Relaxed structures from a DFT study of the reaction Si-O + H2O → Si-OH + H-O of one molecule with one Si-O bond in amorphous silicon oxycarbide with 9% C and no H (modelled as Si42C10O64)

They can include metastable forms, forms that only their symmetry keeps from distorting, and reference structures, such as a clean host or a free molecule. Many lattices were held, and may come from another functional. Learned potentials proposed many of the starting structures, and made any amorphous part.

A cell of the film with the gas or its products, at a minimum along the reaction's path (10 C, 2 H, 65 O and 42 Si atoms), relaxed in r2SCAN+rVV10:
119
Lattice="11.5211 0.0333 0.2848 0.0338 11.5168 0.5109 0.2905 0.5199 11.7174" pbc="T T T"
O 0.276 8.882 0.493
Si 11.032 0.757 0.654
O 4.929 2.66 0.721
Si 7.927 7.471 0.691
C 4.31 5.528 0.831
O 9.704 1.345 1.386
O 1.535 4.556 1.534
O 11.38 6.507 1.478
O 2.721 1.277 1.565
Si 0.385 3.384 1.558
O 7.019 4.552 1.611
O 6.607 7.132 1.575
O 8.782 8.484 1.648
Si 10.001 5.67 1.676
Si 5.88 5.729 1.86
Si 4.021 2.185 1.986
O 10.446 4.154 2.017
Si 0.532 9.329 2.025
Si 2.951 5.156 2.113
C 0.266 11.156 2.213
O 7.425 1.445 2.393
Si 1.515 0.69 2.529
O 1.992 8.881 2.547
Si 8.923 1.07 2.749
O 4.893 1.181 2.924
O 9.295 6.318 2.977
C 0.772 2.338 3.102
C 3.595 3.676 3.09
O 2.646 6.482 3.066
Si 9.213 7.947 3.143
O 5.512 5.651 3.443
Si 6.309 1.648 3.522
C 10.776 8.731 3.662
O 9.082 11.014 3.681
Si 2.493 7.952 3.781
O 6.3 3.195 3.907
Si 10.603 10.532 3.896
O 9.568 1.789 4.055
Si 2.138 3.211 4.076
Si 5.083 4.216 4.078
O 2.205 11.246 4.202
O 8.099 8.122 4.289
O 3.912 8.608 4.279
Si 10.932 2.397 4.661
O 1.489 4.576 4.713
O 6.765 0.851 4.816
O 10.503 3.9 5.127
O 2.607 2.226 5.301
Si 1.387 10.389 5.343
O 11.331 10.871 5.321
O 11.091 6.417 5.439
Si 11.224 8.038 5.378
C 1.451 8.475 5.367
O 4.98 4.338 5.69
Si 11.586 4.923 5.731
O 3.584 6.544 5.718
O 5.896 7.769 5.671
Si 4.333 8.024 5.73
Si 7.382 8.34 5.697
O 11.606 1.754 6.029
O 7.347 9.919 5.97
Si 1.601 1.407 6.279
Si 6.57 11.245 6.418
O 4.975 10.944 6.48
Si 4.185 5.347 6.622
O 10.359 8.598 6.672
C 1.954 11.111 6.919
O 0.344 4.577 7.019
O 8.073 7.6 6.956
Si 1.881 8.104 7.237
O 3.054 4.491 7.381
C 3.696 8.665 7.413
Si 3.72 10.603 7.449
O 5.09 6.101 7.744
O 1.884 1.836 7.825
Si 9.238 8.308 7.834
O 7.239 11.77 7.785
O 1.649 6.611 7.858
Si 1.599 4.982 7.952
O 0.888 9.009 8.22
Si 0.917 10.617 8.418
Si 4.69 7.491 8.531
O 8.714 9.682 8.537
O 3.974 11.622 8.748
Si 2.652 0.864 8.918
O 11.051 11.479 8.911
O 9.677 7.274 8.998
O 6.053 8.199 9.04
H 4.224 4.055 9.058
Si 7.848 10.971 9.051
H 5.794 4.36 9.207
O 1.574 4.225 9.36
Si 10.285 0.83 9.593
O 10.429 2.46 9.567
O 5.014 3.952 9.627
O 3.928 6.914 9.849
O 1.752 11.075 9.756
O 6.525 10.582 9.931
O 8.766 11.945 9.946
O 10.702 5.078 10.067
O 2.811 1.866 10.156
Si 10.269 6.624 10.359
Si 6.256 9.069 10.407
Si 2.075 3.284 10.604
O 11.622 7.494 10.679
Si 10.502 3.605 10.751
O 6.591 4.935 10.962
O 7.671 8.69 11.076
O 3.268 4.155 11.244
O 4.96 8.752 11.349
O 8.998 3.744 11.44
Si 4.933 4.472 11.442
Si 4.004 7.397 11.417
C 0.504 2.982 11.601
O 10.917 11.942 11.562
Si 7.987 4.971 11.832
O 2.453 7.71 11.757
Si 0.854 7.871 11.755
C 9.169 6.479 11.879

A cell of the film with the gas or its products, at a minimum along the reaction's path (10 C, 2 H, 65 O and 42 Si atoms), relaxed in r2SCAN+rVV10:
119
Lattice="11.5211 0.0333 0.2848 0.0338 11.5168 0.5109 0.2905 0.5199 11.7174" pbc="T T T"
O 0.271 8.891 0.522
Si 11.08 0.784 0.648
Si 7.935 7.475 0.698
O 4.9 2.708 0.887
C 4.315 5.575 0.91
O 9.743 1.392 1.371
Si 0.427 3.386 1.544
O 1.631 4.516 1.457
O 6.978 4.565 1.542
O 11.373 6.491 1.484
O 2.738 1.305 1.637
O 6.631 7.155 1.614
O 8.81 8.478 1.643
Si 9.991 5.654 1.668
Si 5.896 5.765 1.914
O 10.481 4.152 2.003
Si 0.549 9.346 2.047
Si 4.01 2.198 2.139
Si 2.962 5.173 2.179
C 0.282 11.176 2.224
O 7.43 1.454 2.399
Si 1.51 0.709 2.569
O 2.004 8.895 2.577
Si 8.943 1.09 2.722
O 4.9 1.186 3.041
O 9.283 6.309 2.967
C 0.775 2.369 3.123
O 2.601 6.486 3.107
Si 9.227 7.942 3.146
C 3.595 3.716 3.193
O 5.559 5.666 3.493
Si 6.345 1.668 3.562
O 9.09 11.029 3.639
C 10.781 8.739 3.67
Si 2.484 7.963 3.818
O 6.328 3.227 3.894
Si 10.603 10.543 3.893
O 9.574 1.792 4.042
Si 2.114 3.247 4.139
Si 5.116 4.242 4.155
O 2.201 11.253 4.228
O 8.118 8.13 4.299
O 3.917 8.572 4.311
Si 10.92 2.416 4.672
O 1.419 4.604 4.728
O 6.818 0.89 4.862
O 10.453 3.905 5.148
O 2.584 2.24 5.337
O 11.323 10.881 5.322
Si 11.211 8.055 5.396
C 1.442 8.475 5.386
Si 1.377 10.391 5.362
O 11.027 6.439 5.457
O 5.921 7.78 5.694
Si 7.4 8.356 5.708
O 5.078 4.338 5.761
Si 11.521 4.944 5.758
O 3.647 6.488 5.755
Si 4.35 7.973 5.758
O 11.59 1.764 6.04
O 7.373 9.942 5.978
Si 1.582 1.409 6.306
Si 6.576 11.255 6.428
O 4.982 10.949 6.455
Si 4.216 5.281 6.716
O 10.361 8.644 6.687
C 1.951 11.113 6.929
O 0.277 4.612 7.046
O 8.088 7.623 6.972
Si 1.889 8.103 7.249
O 2.962 4.454 7.252
C 3.698 8.665 7.416
Si 3.727 10.6 7.431
O 5.045 6.098 7.843
Si 9.244 8.341 7.849
O 7.196 11.779 7.825
O 1.865 1.821 7.855
Si 1.591 4.982 7.921
O 1.654 6.614 7.866
H 5.886 2.401 8.134
O 0.897 9.007 8.236
Si 0.94 10.611 8.439
O 5.447 3.162 8.541
Si 4.662 7.504 8.575
O 8.705 9.707 8.558
O 3.998 11.623 8.724
Si 2.686 0.86 8.919
O 11.072 11.472 8.933
H 6.152 3.658 8.983
O 9.692 7.307 9.008
O 6.017 8.243 9.078
Si 7.845 10.991 9.085
O 1.574 4.246 9.347
O 8.748 0.463 9.434
Si 10.309 0.844 9.598
O 10.464 2.474 9.561
O 1.794 11.061 9.765
O 3.886 6.999 9.909
O 6.539 10.615 9.997
O 10.719 5.103 10.067
O 2.846 1.836 10.173
Si 10.279 6.644 10.36
Si 6.243 9.098 10.446
Si 2.21 3.317 10.52
Si 10.543 3.624 10.736
O 11.625 7.516 10.704
O 3.565 4.174 10.897
O 6.483 4.779 10.904
O 7.664 8.689 11.09
O 8.994 3.751 11.385
O 4.971 8.784 11.424
Si 3.996 7.442 11.472
C 0.593 3.006 11.584
Si 4.974 4.529 11.638
O 10.939 11.963 11.569
Si 7.946 4.947 11.766
O 2.449 7.728 11.843
Si 0.851 7.881 11.786
C 9.146 6.469 11.859

A cell of the film after the reaction (10 C, 2 H, 65 O and 42 Si atoms), relaxed in r2SCAN+rVV10:
119
Lattice="11.5211 0.0333 0.2848 0.0338 11.5168 0.5109 0.2905 0.5199 11.7174" pbc="T T T"
O 0.217 8.905 0.511
Si 10.96 0.735 0.651
Si 7.988 7.468 0.671
O 4.738 2.66 0.758
C 4.222 5.501 0.81
O 6.862 4.474 1.065
O 9.634 1.313 1.385
Si 0.377 3.351 1.547
O 6.642 7.028 1.471
O 2.647 1.256 1.603
O 1.536 4.516 1.564
O 11.507 6.55 1.587
Si 5.871 5.639 1.673
Si 10.116 5.722 1.722
O 8.71 8.507 1.706
O 10.477 4.178 2.02
Si 3.928 2.153 2.069
Si 0.477 9.329 2.051
Si 2.919 5.154 2.169
C 0.197 11.15 2.228
O 7.346 1.341 2.373
Si 1.439 0.666 2.556
O 1.941 8.883 2.574
Si 8.856 1.025 2.743
O 4.818 1.137 2.963
O 9.318 6.32 2.992
C 0.717 2.318 3.113
C 3.555 3.672 3.15
O 2.64 6.486 3.091
Si 9.17 7.941 3.18
O 5.617 5.527 3.276
Si 6.26 1.579 3.52
C 10.733 8.728 3.678
O 9.023 10.979 3.705
Si 2.466 7.959 3.8
O 6.29 3.138 3.851
Si 10.549 10.521 3.918
O 9.501 1.764 4.039
Si 2.07 3.206 4.103
Si 5.106 4.193 4.053
O 2.15 11.216 4.21
O 8.073 8.058 4.349
O 3.898 8.595 4.294
Si 10.86 2.377 4.656
O 1.389 4.578 4.681
O 6.725 0.807 4.822
O 10.41 3.879 5.102
O 2.532 2.208 5.316
O 11.287 10.858 5.337
O 10.999 6.411 5.427
Si 11.182 8.026 5.374
C 1.415 8.44 5.367
Si 1.339 10.355 5.351
O 5.055 4.395 5.659
Si 11.484 4.913 5.702
O 3.577 6.517 5.707
O 5.881 7.702 5.735
Si 4.318 7.991 5.739
Si 7.367 8.287 5.762
O 11.538 1.737 6.029
O 7.303 9.873 5.997
Si 1.531 1.369 6.283
Si 6.524 11.203 6.426
O 4.929 10.904 6.462
Si 4.143 5.294 6.609
O 10.329 8.616 6.656
C 1.908 11.074 6.918
O 0.238 4.562 6.984
O 8.078 7.577 7.029
O 2.945 4.41 7.191
Si 1.847 8.049 7.228
C 3.654 8.633 7.403
Si 3.676 10.564 7.434
O 1.828 1.764 7.833
O 4.941 6.023 7.835
O 1.63 6.545 7.834
O 7.18 11.746 7.788
Si 1.547 4.907 7.864
Si 9.259 8.319 7.862
O 0.855 8.955 8.209
Si 0.886 10.561 8.416
Si 4.62 7.482 8.546
O 8.707 9.694 8.537
O 3.947 11.57 8.737
Si 2.623 0.796 8.909
O 11.026 11.432 8.911
O 9.83 7.364 9.029
O 6.002 8.17 9.036
Si 7.827 10.971 9.049
O 1.505 4.079 9.233
O 8.706 0.462 9.4
H 4.963 4.821 9.372
O 10.471 2.445 9.514
Si 10.268 0.821 9.568
O 1.729 11.003 9.754
H 6.862 5.022 9.873
O 3.824 6.991 9.876
O 6.53 10.546 9.947
O 10.767 5.096 10.049
O 5.352 4.337 10.124
O 2.776 1.792 10.156
O 7.601 5.585 10.176
Si 10.411 6.659 10.362
O 0.284 7.411 10.432
Si 6.297 9.02 10.4
Si 1.954 3.178 10.509
Si 10.557 3.597 10.692
O 7.735 8.661 11.037
O 3.001 4.157 11.206
O 9.105 3.747 11.431
Si 3.997 7.436 11.439
O 5.04 8.711 11.395
Si 4.542 4.421 11.538
C 0.457 2.935 11.583
Si 8.263 5.131 11.583
O 10.862 11.926 11.551
Si 0.916 7.909 11.819
C 9.382 6.57 11.929
O 2.514 7.866 11.873

A cell of the film with the gas or its products, at a minimum along the reaction's path (10 C, 2 H, 65 O and 42 Si atoms), relaxed in r2SCAN+rVV10:
119
Lattice="11.4653 -0.0098 0.0348 -0.0104 11.7536 -0.1837 0.0364 -0.1831 11.8966" pbc="T T T"
Si 11.299 8.855 -0.084
Si 0.9 6.233 -0.01
O 1.098 7.842 -0.004
Si 8.18 8.672 0.094
Si 5.328 9.461 0.285
O 3.357 0.635 0.355
Si 2.577 3.931 0.388
O 0.229 10.316 0.426
O 9.257 5.426 0.584
Si 5.604 3.944 0.655
O 1.148 3.323 0.879
Si 8.729 3.956 1.014
C 9.822 8.263 0.975
O 3.94 9.214 1.141
C 6.937 9.509 1.234
C 3.926 3.909 1.647
Si 10.003 6.478 1.574
C 0.291 5.874 1.72
C 7.887 1.163 1.767
Si 3.151 0.204 1.915
C 7.049 4.067 1.851
Si 0.378 10.876 1.923
O 11.169 0.578 2.046
O 4.137 6.762 1.974
Si 0.187 3.955 2.05
Si 7.502 11.168 2.056
C 9.96 3.236 2.176
O 9.09 10.807 2.249
O 1.957 10.973 2.182
O 4.563 11.4 2.256
Si 9.803 1.366 2.423
O 6.822 6.85 2.489
Si 3.776 8.273 2.451
Si 9.652 9.304 2.536
O 2.866 1.541 2.73
Si 6.893 8.446 2.741
Si 6.99 2.474 2.823
Si 3.916 5.383 2.793
O 2.179 8.104 2.904
O 11.159 9.777 3.01
Si 3.94 2.675 3.097
O 9.383 6.223 3.073
Si 6.757 5.375 3.171
Si 1.259 6.716 3.169
O 5.46 2.112 3.27
O 8.407 8.71 3.443
O 0.861 3.539 3.49
O 6.741 11.261 3.54
O 5.244 5.018 3.637
C 5.265 8.931 3.576
Si 5.181 10.763 3.606
Si 9.47 3.148 3.995
C 2.514 5.661 4.016
O 9.928 1.56 4.103
O 7.847 2.91 4.156
O 0.076 6.791 4.32
O 3.293 3.159 4.534
Si 10.113 6.026 4.521
Si 1.912 4.035 4.618
O 7.449 5.453 4.642
O 10.062 4.403 4.846
O 4.19 11.202 4.82
O 4.647 6.948 5.183
Si 5.524 8.264 5.279
Si 3.134 6.562 5.498
O 9.369 6.752 5.745
O 6.991 7.794 5.768
Si 7.79 6.394 5.909
O 2.207 7.861 5.904
O 1.162 4.047 6.073
Si 4.145 10.622 6.337
O 4.999 9.254 6.425
O 3.423 5.714 6.863
O 2.685 10.25 6.933
Si 2.016 8.791 7.248
O 5 -0.061 7.342
O 7.563 5.584 7.276
Si 0.937 4.384 7.649
O 0.488 9.06 7.693
H 9.326 0.023 7.77
O 1.291 5.929 8.07
O 10.885 4.423 8.27
Si 2.859 6.308 8.272
O 2.868 7.93 8.393
H 8.311 1.025 8.531
O 1.953 3.418 8.482
O 9.467 9.789 8.533
O 9.026 0.349 8.633
O 10.369 7.147 8.552
Si 5.777 -0.003 8.731
O 6.633 1.391 8.735
Si 10.69 8.726 8.725
O 6.857 10.59 8.835
O 4.601 3.023 8.894
Si 7.503 5.304 8.864
O 7.04 3.816 9.246
Si 10.471 5.689 9.277
Si 3.253 3.725 9.408
O 3.486 5.361 9.418
O 6.405 6.347 9.444
Si 6.018 2.644 9.598
O 8.922 5.407 9.617
Si 8.362 10.631 9.552
O 4.554 0.23 9.785
O 11.14 8.907 10.252
O 11.404 5.689 10.643
O 8.378 9.406 10.684
O 8.22 0.149 10.893
O 3.046 3.069 10.879
Si 6.146 6.6 11.021
O 5.273 7.972 11.178
Si 4.772 0.476 11.376
C 5.924 2.066 11.44
O 5.423 10.767 11.543
O 8.635 2.761 11.618
O 5.627 5.157 11.634
O 7.572 7.035 11.656
Si 7.725 1.395 11.822
O 2.353 5.298 11.812

A cell of the film with the gas or its products, at a minimum along the reaction's path (10 C, 2 H, 65 O and 42 Si atoms), relaxed in r2SCAN+rVV10:
119
Lattice="11.4653 -0.0098 0.0348 -0.0104 11.7536 -0.1837 0.0364 -0.1831 11.8966" pbc="T T T"
O 2.342 5.542 -0.075
Si 0.889 6.236 -0.033
Si 7.549 1.75 0.07
Si 8.121 8.718 0.074
Si 5.267 9.535 0.264
O 0.177 10.335 0.251
O 3.295 0.785 0.398
Si 2.576 3.983 0.392
O 9.226 5.515 0.597
Si 5.569 4.027 0.69
O 1.134 3.396 0.873
C 9.771 8.33 0.912
Si 8.702 4.055 1.051
O 3.902 9.254 1.134
C 6.89 9.595 1.199
Si 9.997 6.565 1.568
C 3.907 3.951 1.673
C 0.294 5.962 1.714
Si 0.316 10.927 1.747
C 7.843 1.274 1.849
Si 3.098 0.286 1.931
O 11.089 0.627 1.89
C 7.026 4.147 1.895
Si 0.181 4.037 2.045
O 4.122 6.808 1.972
O 1.881 11.044 2.057
Si 7.459 11.256 2.058
C 9.951 3.321 2.175
O 9.046 10.884 2.195
O 4.5 11.446 2.261
Si 9.783 1.449 2.393
O 6.808 6.926 2.483
Si 3.766 8.32 2.451
Si 9.617 9.381 2.464
Si 6.866 8.525 2.717
O 2.842 1.584 2.811
Si 3.904 5.43 2.796
Si 6.979 2.57 2.906
O 2.171 8.171 2.899
O 11.137 9.844 2.874
Si 3.929 2.724 3.134
O 9.399 6.321 3.077
Si 6.744 5.466 3.195
Si 1.269 6.783 3.176
O 5.451 2.179 3.331
O 8.388 8.793 3.392
O 0.871 3.611 3.473
O 6.697 11.308 3.537
C 5.241 8.982 3.57
Si 5.138 10.813 3.604
O 5.231 5.099 3.655
Si 9.493 3.208 4.003
C 2.523 5.713 4.015
O 9.962 1.619 4.065
O 7.873 2.989 4.215
O 0.097 6.858 4.329
Si 10.135 6.094 4.52
O 3.3 3.225 4.564
Si 1.911 4.083 4.621
O 7.454 5.543 4.651
O 10.095 4.469 4.833
O 4.163 11.259 4.828
O 4.731 6.998 5.253
Si 5.571 8.339 5.279
Si 3.221 6.55 5.49
O 7.055 7.897 5.733
O 9.404 6.798 5.753
Si 7.823 6.487 5.917
O 2.309 7.849 5.902
O 1.159 4.014 6.066
Si 4.179 10.689 6.348
O 5.115 9.377 6.412
O 3.492 5.621 6.805
O 2.772 10.219 6.989
O 7.578 5.678 7.284
Si 2.187 8.726 7.279
O 4.945 0.067 7.358
Si 1.001 4.277 7.66
O 9.51 8.961 7.706
H 9.39 9.925 7.689
O 0.694 8.916 7.792
O 1.403 5.8 8.086
Si 2.965 6.201 8.235
O 10.973 4.209 8.34
O 2.036 3.299 8.449
O 3.059 7.817 8.362
O 10.639 6.834 8.507
Si 10.779 8.421 8.529
Si 5.646 0.116 8.783
H 9.254 0.443 8.825
O 9.183 11.248 8.811
O 6.656 1.384 8.853
O 4.636 2.971 8.898
Si 7.513 5.351 8.861
O 6.586 10.623 9.021
O 7.027 3.868 9.225
Si 10.523 5.463 9.324
Si 3.291 3.658 9.408
O 3.575 5.282 9.404
O 6.416 6.39 9.451
Si 6.053 2.682 9.631
O 8.943 5.372 9.613
O 4.413 0.382 9.817
Si 7.99 10.811 9.84
O 10.834 8.88 10.089
O 8.291 9.429 10.612
O 11.41 5.463 10.705
O 3.043 3.084 10.901
Si 6.102 6.657 11.014
O 7.964 0.249 11.117
O 5.242 8.044 11.151
Si 4.687 0.593 11.4
C 5.857 2.183 11.497
O 5.306 10.856 11.548
Si 11.217 8.699 11.637
O 8.565 2.856 11.659
O 5.589 5.23 11.659
O 7.524 7.083 11.657
O 1.005 7.662 11.665

A cell of the film after the reaction (10 C, 2 H, 65 O and 42 Si atoms), relaxed in r2SCAN+rVV10:
119
Lattice="11.4653 -0.0098 0.0348 -0.0104 11.7536 -0.1837 0.0364 -0.1831 11.8966" pbc="T T T"
O 2.319 5.554 -0.072
Si 0.867 6.249 -0.025
Si 7.549 1.742 0.059
Si 8.088 8.717 0.077
Si 5.248 9.535 0.27
O 0.145 10.346 0.258
O 3.283 0.78 0.391
Si 2.553 3.994 0.396
O 9.209 5.522 0.61
Si 5.55 4.023 0.686
O 1.112 3.412 0.883
C 9.744 8.334 0.914
Si 8.683 4.058 1.055
O 3.883 9.258 1.144
C 6.867 9.597 1.209
Si 9.977 6.576 1.576
C 3.887 3.958 1.673
C 0.276 5.979 1.727
Si 0.294 10.936 1.755
Si 3.079 0.286 1.924
O 11.072 0.638 1.911
C 7.83 1.282 1.851
C 7.005 4.153 1.893
O 4.102 6.815 1.978
Si 0.158 4.05 2.055
O 1.861 11.047 2.056
Si 7.44 11.264 2.053
C 9.93 3.337 2.189
O 9.027 10.889 2.187
O 4.478 11.448 2.267
Si 9.763 1.462 2.404
O 6.793 6.934 2.498
Si 3.748 8.326 2.461
Si 9.594 9.389 2.46
Si 6.847 8.533 2.724
O 2.818 1.589 2.8
Si 3.885 5.434 2.795
Si 6.959 2.574 2.902
O 2.154 8.18 2.915
O 11.114 9.847 2.878
Si 3.906 2.726 3.128
O 9.384 6.345 3.09
Si 6.719 5.466 3.186
Si 1.252 6.793 3.192
O 5.429 2.184 3.322
O 8.371 8.804 3.402
O 0.845 3.629 3.485
O 6.682 11.313 3.535
C 5.224 8.986 3.582
Si 5.122 10.821 3.608
O 5.211 5.106 3.659
Si 9.466 3.22 4.017
C 2.511 5.721 4.023
O 9.941 1.634 4.077
O 7.846 2.997 4.216
O 0.08 6.87 4.354
Si 10.115 6.109 4.53
O 3.278 3.226 4.56
Si 1.896 4.091 4.628
O 7.438 5.535 4.644
O 4.155 11.268 4.836
O 10.055 4.491 4.854
O 4.74 6.994 5.278
Si 5.561 8.348 5.288
Si 3.225 6.544 5.499
O 9.365 6.836 5.762
O 7.048 7.896 5.752
Si 7.778 6.462 5.915
O 2.326 7.851 5.918
O 1.145 4.031 6.073
O 5.128 9.393 6.418
Si 4.194 10.709 6.359
O 3.491 5.601 6.805
H 9.473 8.589 6.816
O 2.797 10.223 7.013
O 7.558 5.667 7.288
Si 2.243 8.721 7.3
O 4.964 0.086 7.357
Si 0.993 4.288 7.668
O 9.631 9.057 7.653
O 0.759 8.895 7.845
O 1.41 5.812 8.094
H 9.405 10.707 8.111
Si 2.981 6.186 8.239
O 10.964 4.229 8.34
O 3.118 7.801 8.365
O 2.023 3.304 8.453
O 10.64 6.844 8.522
Si 10.835 8.422 8.553
Si 5.67 0.122 8.784
O 6.654 1.402 8.862
O 4.618 2.958 8.906
Si 7.49 5.355 8.875
O 9.224 11.288 8.872
O 6.607 10.63 9.009
O 6.992 3.889 9.259
Si 10.509 5.463 9.335
Si 3.278 3.649 9.415
O 3.578 5.27 9.413
O 6.405 6.413 9.454
Si 6.038 2.679 9.641
O 8.927 5.391 9.609
O 4.421 0.369 9.812
Si 8.026 10.817 9.823
O 10.793 8.912 10.089
O 8.246 9.412 10.617
O 11.386 5.465 10.719
O 3.018 3.087 10.91
Si 6.078 6.658 11.021
O 7.958 0.227 11.136
O 5.215 8.041 11.162
Si 4.68 0.586 11.397
C 5.846 2.179 11.504
Si 11.181 8.714 11.642
O 5.289 10.851 11.555
O 8.553 2.862 11.665
O 5.563 5.227 11.655
O 7.493 7.074 11.683
O 0.968 7.674 11.652

A cell of the film with the gas or its products, at a minimum along the reaction's path (10 C, 2 H, 65 O and 42 Si atoms), relaxed in r2SCAN+rVV10:
119
Lattice="12.1767 0.158 0.2167 0.1586 11.6059 -0.4266 0.2166 -0.4225 12.1184" pbc="T T T"
Si 0.801 10.415 -0.237
O 0.732 0.414 0.031
Si 2.354 4.009 0.172
O 7.183 9.446 0.227
Si 4.456 5.976 0.32
C 3.695 2.756 0.607
C 4.883 7.799 0.572
Si 3.091 8.549 0.689
Si 11.913 4.794 0.88
Si 5.427 3.254 0.976
O 3.45 0.104 1.076
O 6.424 1.945 1.094
O 10.732 5.862 1.067
C 11.37 3.013 1.174
C 1.671 7.403 1.156
Si 9.426 2.834 1.27
O 0.52 10.053 1.318
C 8.316 4.467 1.442
C 1.27 4.492 1.725
Si 7.696 9.85 1.681
O 7.539 11.414 1.702
Si 3.128 1.501 1.838
O 3.787 5.705 1.867
O 3.133 9.592 1.932
Si 0.557 8.603 2.035
Si 9.525 5.633 2.069
O 9.242 9.649 2.093
O 1.563 1.701 2.242
Si 2.208 6.007 2.32
O 11.274 8.102 2.281
Si 7.272 1.358 2.383
Si 0.502 2.927 2.432
Si 5.723 7.712 2.352
O 8.759 2.008 2.53
O 5.687 3.844 2.499
O 8.917 7.06 2.453
O 6.378 6.272 2.636
O 6.88 8.824 2.618
Si 6.984 4.765 2.774
Si 9.802 8.353 2.841
O 5.223 10.813 3.023
Si 4.045 9.714 3.242
O 3.922 1.536 3.253
O 10.179 4.904 3.379
O 4.619 8.202 3.465
O 0.94 8.806 3.599
O 6.48 1.461 3.811
O 2.01 6.478 3.898
Si 5.07 0.723 4.06
O 12.193 3.076 4.203
O 7.695 4.528 4.226
O 3.142 10.299 4.415
O 9.779 8.402 4.453
Si 9.257 4.59 4.692
Si 1.134 7.639 4.707
O 9.812 3.206 5.324
O 11.895 7.099 5.32
Si 10.303 7.325 5.543
O 4.704 0.537 5.642
Si 11.407 2.95 5.625
O 9.508 5.903 5.609
Si 3.476 11.374 5.586
O 2.162 0.887 6.024
O 1.72 8.383 6.039
O 11.772 1.561 6.378
O 11.772 4.118 6.7
O 3.366 10.411 6.901
Si 0.866 0.837 7.007
O 9.959 8.013 6.954
H 9.913 10.112 6.978
O 0.83 10.855 6.968
Si 1.92 9.632 7.091
O 9.977 11.069 7.115
H 9.066 11.386 7.159
Si 11.126 4.504 8.146
O 1.304 1.79 8.255
O 9.575 3.983 8.296
O 11.268 6.113 8.251
Si 10.319 7.402 8.406
O 1.861 9.019 8.579
O 2.343 4.311 8.847
O 11.01 8.677 9.109
O 7.031 3.313 9.172
O 4.946 4.887 9.211
O 9.003 6.875 9.194
Si 1.311 3.082 9.267
O 11.975 3.824 9.335
O 3.354 6.935 9.263
Si 8.645 3.231 9.398
O 9.104 1.673 9.505
Si 3.419 5.311 9.585
Si 2.312 8.096 9.809
O 4.641 2.43 10.011
Si 5.69 3.69 10.027
O 9.842 10.902 10.198
O 6.865 7.83 10.268
O 1.139 7.14 10.438
Si 10.556 9.466 10.446
O 3.604 0.112 10.636
Si 8.402 7.378 10.608
Si 9.87 0.898 10.707
O 11.453 1.269 10.704
O 8.847 3.947 10.836
Si 3.541 1.697 10.975
C 1.795 2.431 10.959
O 9.5 8.457 11.147
O 5.306 9.8 11.077
C 2.66 9.176 11.322
O 11.886 9.669 11.303
Si 3.893 10.54 11.317
O 0.497 4.913 11.407
C 3.168 5.171 11.413
Si 1.564 6.131 11.643
Si 6.108 8.484 11.552
Si 0.349 1.434 11.675
C 6.044 4.232 11.84
O 8.216 6.244 11.754
Si 7.892 4.658 11.958
O 9.267 1.473 12.104

A cell of the film with the gas or its products, at a minimum along the reaction's path (10 C, 2 H, 65 O and 42 Si atoms), relaxed in r2SCAN+rVV10:
119
Lattice="12.1767 0.158 0.2167 0.1586 11.6059 -0.4266 0.2166 -0.4225 12.1184" pbc="T T T"
Si 0.841 10.418 -0.201
O 0.776 0.418 0.078
Si 2.395 4.009 0.215
O 7.234 9.371 0.308
Si 4.49 5.977 0.366
C 3.735 2.756 0.65
C 4.911 7.795 0.624
Si 3.122 8.545 0.734
Si 11.951 4.791 0.923
Si 5.466 3.259 1.011
O 3.481 0.103 1.125
O 6.473 1.961 1.111
O 10.77 5.86 1.114
C 11.411 3.009 1.216
C 1.7 7.4 1.198
Si 9.466 2.824 1.306
O 0.538 10.045 1.347
C 8.355 4.458 1.481
O 7.554 11.409 1.651
C 1.305 4.49 1.769
Si 7.722 9.847 1.759
Si 3.175 1.502 1.888
O 3.817 5.701 1.913
O 3.15 9.585 1.979
Si 9.564 5.621 2.114
Si 0.587 8.602 2.075
O 9.277 9.641 2.132
O 1.608 1.704 2.292
O 11.306 8.093 2.344
Si 7.309 1.343 2.393
Si 2.239 6.008 2.365
Si 5.757 7.706 2.405
Si 0.542 2.924 2.477
O 5.72 3.84 2.538
O 8.957 7.042 2.518
O 8.801 1.984 2.557
O 6.413 6.263 2.68
O 6.914 8.809 2.694
Si 7.02 4.756 2.813
Si 9.829 8.349 2.886
O 5.246 10.801 3.035
O 3.974 1.531 3.297
Si 4.075 9.705 3.28
O 10.219 4.874 3.415
O 4.639 8.19 3.507
O 0.97 8.817 3.639
O 6.527 1.45 3.822
O 2.032 6.485 3.941
Si 5.125 0.699 4.093
O 12.232 3.06 4.25
O 7.731 4.509 4.265
O 9.79 8.413 4.505
O 3.18 10.289 4.461
Si 9.292 4.575 4.728
Si 1.157 7.65 4.748
O 7.92 10.783 4.676
H 8.433 10.051 5.052
H 8.191 -0.017 5.419
O 9.847 3.191 5.37
O 11.915 7.114 5.357
O 9.544 5.893 5.633
Si 10.323 7.325 5.592
Si 3.515 11.375 5.619
O 4.741 0.533 5.672
Si 11.444 2.947 5.67
O 2.19 0.884 6.048
O 1.737 8.397 6.082
O 11.789 1.55 6.437
O 11.813 4.113 6.741
O 3.381 10.432 6.947
Si 0.913 0.846 7.049
O 9.957 7.991 6.999
O 0.843 10.868 7.02
Si 1.943 9.641 7.137
Si 11.165 4.509 8.187
O 1.353 1.801 8.288
O 9.613 3.994 8.332
O 11.308 6.115 8.286
Si 10.347 7.4 8.444
O 1.892 9.024 8.623
O 2.382 4.317 8.889
O 11.06 8.671 9.135
O 7.072 3.315 9.215
Si 1.353 3.088 9.311
O 4.984 4.889 9.252
O 3.389 6.938 9.303
O 9.048 6.872 9.258
Si 8.686 3.238 9.435
O 12.014 3.823 9.373
O 9.171 1.686 9.528
Si 3.459 5.315 9.629
Si 2.348 8.099 9.852
O 4.683 2.433 10.058
Si 5.731 3.695 10.069
O 9.913 10.914 10.15
O 6.9 7.827 10.321
O 1.175 7.142 10.481
Si 10.604 9.474 10.46
O 3.654 0.109 10.686
Si 9.921 0.909 10.736
O 11.505 1.276 10.742
Si 8.442 7.391 10.665
O 8.887 3.945 10.878
Si 3.586 1.695 11.02
C 1.839 2.432 10.999
O 9.536 8.492 11.175
O 5.361 9.803 11.157
O 11.928 9.691 11.322
O 0.532 4.91 11.448
C 2.702 9.176 11.364
Si 3.941 10.539 11.37
C 3.204 5.173 11.456
Si 6.15 8.472 11.615
Si 0.396 1.436 11.719
Si 1.598 6.13 11.685
O 8.275 6.247 11.805
C 6.083 4.242 11.88
Si 7.934 4.662 12
O 9.313 1.459 12.136
